Relaxed structures: P-3m1 Sm2O2S(01-11) on Pnma YScO3(001)

3 cells of Sm2O2S(01-11) on 2 of YScO3(001), with [1-101] along [110]; the film is strained by +4.9% and −2.1% in the plane and −0.7% along its normal. The learned potential PET-MAD placed the film on the substrate, for up to three pairs of terminations. DFT then relaxed up to 6 Å on each side of the interface, with the rest of the substrate held and the rest of the film rigid, and the same atoms of each slab alone.

The interface (120 O, 18 S, 28 Sc, 36 Sm and 28 Y atoms), relaxed in r2SCAN+rVV10:
230
Lattice="5.7148 7.8883 0 -5.7148 7.8883 0 0 0 50.4" pbc="T T F"
O 2.09 3.762 7.541
O -3.622 8.069 7.544
O 2.092 8.069 7.544
O 2.09 11.65 7.541
O 0.326 5.915 7.81
O 0.326 13.804 7.81
Sc 0.224 3.983 8.325
Y -3.105 5.919 8.312
Y 2.609 5.918 8.312
Sc -5.49 7.848 8.33
Sc 0.224 7.848 8.33
Y -2.638 9.862 8.281
Y 3.076 9.862 8.281
Sc 0.224 11.872 8.325
O -0.369 1.972 8.577
O -0.369 9.86 8.577
O -1.653 4.486 9.397
O -1.648 7.343 9.399
O 4.067 7.343 9.399
O -1.653 12.374 9.397
O 1.082 4.363 10.088
O -4.629 7.458 10.087
O 1.086 7.458 10.087
O 1.082 12.252 10.088
O -3.183 9.86 10.355
O 2.532 9.86 10.355
Y -0.357 5.912 10.866
Y -0.357 13.8 10.866
Sc -2.815 3.961 11.032
Sc -2.813 7.87 11.033
Sc 2.902 7.87 11.033
Sc -2.815 11.849 11.032
Y 0.382 1.973 11.143
Y 0.382 9.862 11.143
O -2.518 5.916 11.734
O 3.196 5.916 11.734
O -1.103 3.376 12.072
O -1.103 8.46 12.072
O 4.611 8.46 12.072
O -1.103 11.264 12.072
O 1.756 3.413 12.705
O -3.959 8.42 12.705
O 1.756 8.42 12.705
O 1.756 11.301 12.705
O 0.326 5.916 13.028
O 0.326 13.805 13.028
Y -2.494 9.86 13.627
Y 3.221 9.86 13.627
Sc 0 0 13.73
Sc 0 3.944 13.73
Sc 0 7.888 13.73
Sc 0 11.832 13.73
Y -3.221 5.916 13.832
Y 2.494 5.916 13.832
O -0.326 1.972 14.432
O -0.326 9.86 14.432
O -1.756 4.476 14.755
O -1.756 7.357 14.755
O 3.959 7.357 14.755
O -1.756 12.364 14.755
O 1.102 4.476 15.413
O -4.613 7.357 15.413
O 1.102 7.357 15.413
O 1.102 12.364 15.413
O -3.183 9.86 15.736
O 2.531 9.86 15.736
Y -0.364 5.916 16.336
Y -0.364 13.805 16.336
Sc -2.857 3.944 16.438
Sc 2.857 3.944 16.438
Sc -2.857 7.888 16.438
Sc 2.857 7.888 16.438
Y 0.364 1.972 16.541
Y 0.364 9.86 16.541
O -2.531 5.916 17.14
O 3.183 5.916 17.14
O -1.102 3.413 17.464
O -1.102 8.42 17.464
O 4.613 8.42 17.464
O -1.102 11.301 17.464
O 1.756 3.413 18.121
O -3.959 8.42 18.121
O 1.756 8.42 18.121
O 1.756 11.301 18.121
O 0.326 5.916 18.445
O 0.326 13.805 18.445
Y -2.494 9.86 19.044
Y 3.221 9.86 19.044
Sc 0 0 19.147
Sc 0 3.944 19.147
Sc 0 7.888 19.147
Sc 0 11.832 19.147
Y -3.221 5.916 19.249
Y 2.494 5.916 19.249
O -0.326 1.972 19.849
O -0.326 9.86 19.849
O -1.756 4.476 20.172
O -1.756 7.357 20.172
O 3.959 7.357 20.172
O -1.756 12.364 20.172
O -4.513 7.291 20.742
O 1.153 4.5 20.792
O 1.161 7.374 20.803
O 1.188 12.367 20.785
O -3.17 9.883 21.185
O 2.553 9.869 21.293
Y -0.463 5.935 21.572
Y -0.363 13.793 21.686
Sc 2.865 3.961 21.873
Sc -2.904 7.893 21.865
Sc 2.887 7.866 21.902
Sc 2.832 11.847 21.887
Y 0.352 2.1 22.02
Y 0.343 9.738 22.01
O 4.855 8.116 22.513
O -2.638 5.927 22.584
O 3.185 5.913 22.585
O -0.877 7.953 22.641
O -0.902 11.54 22.587
O -0.876 3.967 22.677
O -3.951 8.597 23.483
O 1.798 3.517 23.657
O 1.806 8.318 23.743
O 1.832 11.388 23.826
O 0.323 13.771 23.912
Sc -0.003 0.032 24.255
O -0.501 2.031 24.373
Sc -0.219 11.793 24.385
Sc -0.079 3.989 24.477
Sc -0.269 7.822 24.5
O -0.518 9.801 24.562
Y -3.211 5.661 24.678
Y 2.749 5.989 24.753
O 0.556 5.953 24.873
Y -2.744 9.845 24.917
Y 3.135 9.797 24.947
O -2.195 7.597 25.351
O 4.094 7.696 25.404
O -1.923 11.978 25.593
O -1.808 4.105 25.696
O 1.136 13.893 26.693
O 2.839 6.175 27.111
S 1.13 1.828 27.234
O -0.89 6.284 27.491
Sm 4.827 7.163 27.522
Sm -2.783 7.282 27.65
S 2.849 9.609 27.722
Sm 1.009 7.212 27.849
S -0.848 9.61 27.809
Sm -0.968 4.13 27.941
Sm -2.715 11.938 27.93
Sm 1.024 11.896 28.051
O -0.816 13.016 28.709
O 1.067 5.014 28.795
O -2.904 5.1 28.796
O 4.86 7.792 29.814
O -2.839 7.802 29.936
O 1.047 7.747 30.014
Sm -0.902 8.849 30.621
Sm 2.958 8.848 30.625
Sm -4.706 8.874 30.63
S -0.895 3.266 30.764
S -2.775 11.164 30.782
S 1.018 11.174 30.8
Sm -2.804 5.629 30.992
Sm 1.03 5.561 30.998
Sm -0.875 13.51 30.96
O -4.721 6.724 31.704
O -0.895 6.684 31.701
O 2.968 6.698 31.696
O 1.021 1.447 32.88
O -0.884 9.336 32.88
O 2.925 9.336 32.88
Sm -0.884 2.539 33.602
Sm -2.789 10.427 33.602
Sm 1.02 10.427 33.602
S -2.789 4.849 33.784
S 1.021 4.849 33.784
S -0.884 12.737 33.784
Sm -4.694 7.158 33.966
Sm -0.884 7.158 33.966
Sm 2.926 7.158 33.966
O -2.789 8.25 34.688
O 1.021 8.25 34.688
O 4.831 8.25 34.688
O -0.884 3.033 35.871
O -2.789 10.921 35.871
O 1.021 10.921 35.871
Sm -2.789 4.125 36.593
Sm 1.02 4.125 36.593
Sm -0.884 12.013 36.593
S -0.884 6.434 36.775
S 2.926 6.434 36.775
S 1.021 14.323 36.775
Sm -2.789 8.743 36.957
Sm 1.021 8.743 36.957
Sm 4.831 8.743 36.957
O 1.021 1.947 37.679
O -0.884 9.835 37.679
O 2.926 9.835 37.679
O -2.787 4.583 38.779
O 1.023 4.583 38.779
O -0.882 12.471 38.779
Sm -0.884 5.616 39.427
Sm 2.926 5.616 39.427
Sm 1.021 13.504 39.427
S -2.791 7.964 39.62
S 1.019 7.964 39.62
S 4.829 7.964 39.62
Sm 1.02 2.42 39.874
Sm -0.885 10.309 39.874
Sm 2.925 10.309 39.874
O -0.882 3.499 40.506
O -2.787 11.387 40.506
O 1.023 11.387 40.506
O -0.885 6.175 41.563
O 2.925 6.175 41.563
O 1.02 14.063 41.563
Sm -2.791 7.191 42.232
Sm 1.018 7.191 42.232
Sm 4.828 7.191 42.232
S 1.023 1.547 42.613
Sm -0.886 4.109 42.644
Sm 2.924 4.109 42.644
S -0.882 9.435 42.613
S 2.928 9.435 42.613
Sm 1.019 11.997 42.644
O -2.789 5.091 43.182
O 1.02 5.091 43.182
O -0.885 12.979 43.182

The strained slab of P-3m1 Sm2O2S(01-11) alone (36 O, 18 S and 36 Sm atoms), relaxed in r2SCAN+rVV10:
90
Lattice="5.7148 7.8883 0 -5.7148 7.8883 0 0 0 30.24" pbc="T T F"
O -0.906 6.055 6.924
O 2.904 6.055 6.924
O 0.999 13.943 6.924
Sm -2.811 7.115 7.508
Sm 0.999 7.115 7.508
Sm 4.809 7.115 7.508
S 0.999 1.686 7.552
S -0.906 9.575 7.552
S 2.904 9.575 7.552
Sm -0.905 3.957 7.91
Sm -2.81 11.845 7.91
Sm 0.999 11.845 7.91
O -2.811 5.004 8.637
O 0.999 5.004 8.637
O -0.906 12.892 8.637
O -2.811 7.68 9.736
O 0.999 7.68 9.736
O 4.809 7.68 9.736
Sm -4.716 8.787 10.427
Sm -0.906 8.787 10.427
Sm 2.904 8.788 10.427
S -0.906 3.225 10.645
S -2.811 11.113 10.645
S 0.999 11.113 10.645
Sm -2.811 5.545 10.851
Sm 0.999 5.545 10.851
Sm -0.906 13.434 10.851
O -4.716 6.643 11.541
O -0.906 6.643 11.541
O 2.904 6.643 11.541
O 0.999 1.386 12.721
O -0.906 9.274 12.721
O 2.904 9.274 12.721
Sm -0.906 2.477 13.443
Sm -2.811 10.366 13.443
Sm 0.999 10.366 13.443
S -2.811 4.787 13.625
S 0.999 4.787 13.625
S -0.905 12.675 13.625
Sm -4.715 7.096 13.807
Sm -0.906 7.096 13.807
Sm 2.904 7.096 13.807
O -2.81 8.188 14.528
O 0.999 8.188 14.528
O 4.809 8.188 14.528
O -0.906 2.971 15.712
O -2.811 10.86 15.712
O 0.999 10.86 15.712
Sm -2.811 4.063 16.434
Sm 0.999 4.063 16.434
Sm -0.906 11.951 16.434
S -0.906 6.373 16.616
S 2.904 6.373 16.616
S 0.999 14.261 16.616
Sm -2.81 8.682 16.798
Sm 0.999 8.682 16.798
Sm 4.809 8.682 16.798
O 0.999 1.885 17.52
O -0.905 9.774 17.52
O 2.904 9.774 17.52
O -2.809 4.521 18.619
O 1.001 4.521 18.619
O -0.904 12.409 18.619
Sm -0.906 5.554 19.267
Sm 2.904 5.554 19.267
Sm 0.999 13.443 19.267
S -2.812 7.902 19.461
S 0.997 7.902 19.461
S 4.807 7.902 19.461
Sm 0.999 2.359 19.715
Sm -0.906 10.247 19.715
Sm 2.904 10.247 19.715
O -0.904 3.437 20.346
O -2.809 11.325 20.346
O 1.001 11.326 20.346
O -0.907 6.113 21.404
O 2.903 6.113 21.404
O 0.998 14.001 21.404
Sm -2.813 7.129 22.073
Sm 0.997 7.129 22.073
Sm 4.807 7.129 22.073
S 1.002 1.485 22.454
Sm -0.907 4.047 22.484
Sm 2.902 4.047 22.484
S -0.903 9.374 22.454
S 2.906 9.374 22.454
Sm 0.998 11.936 22.484
O -2.811 5.029 23.023
O 0.999 5.029 23.023
O -0.906 12.918 23.023
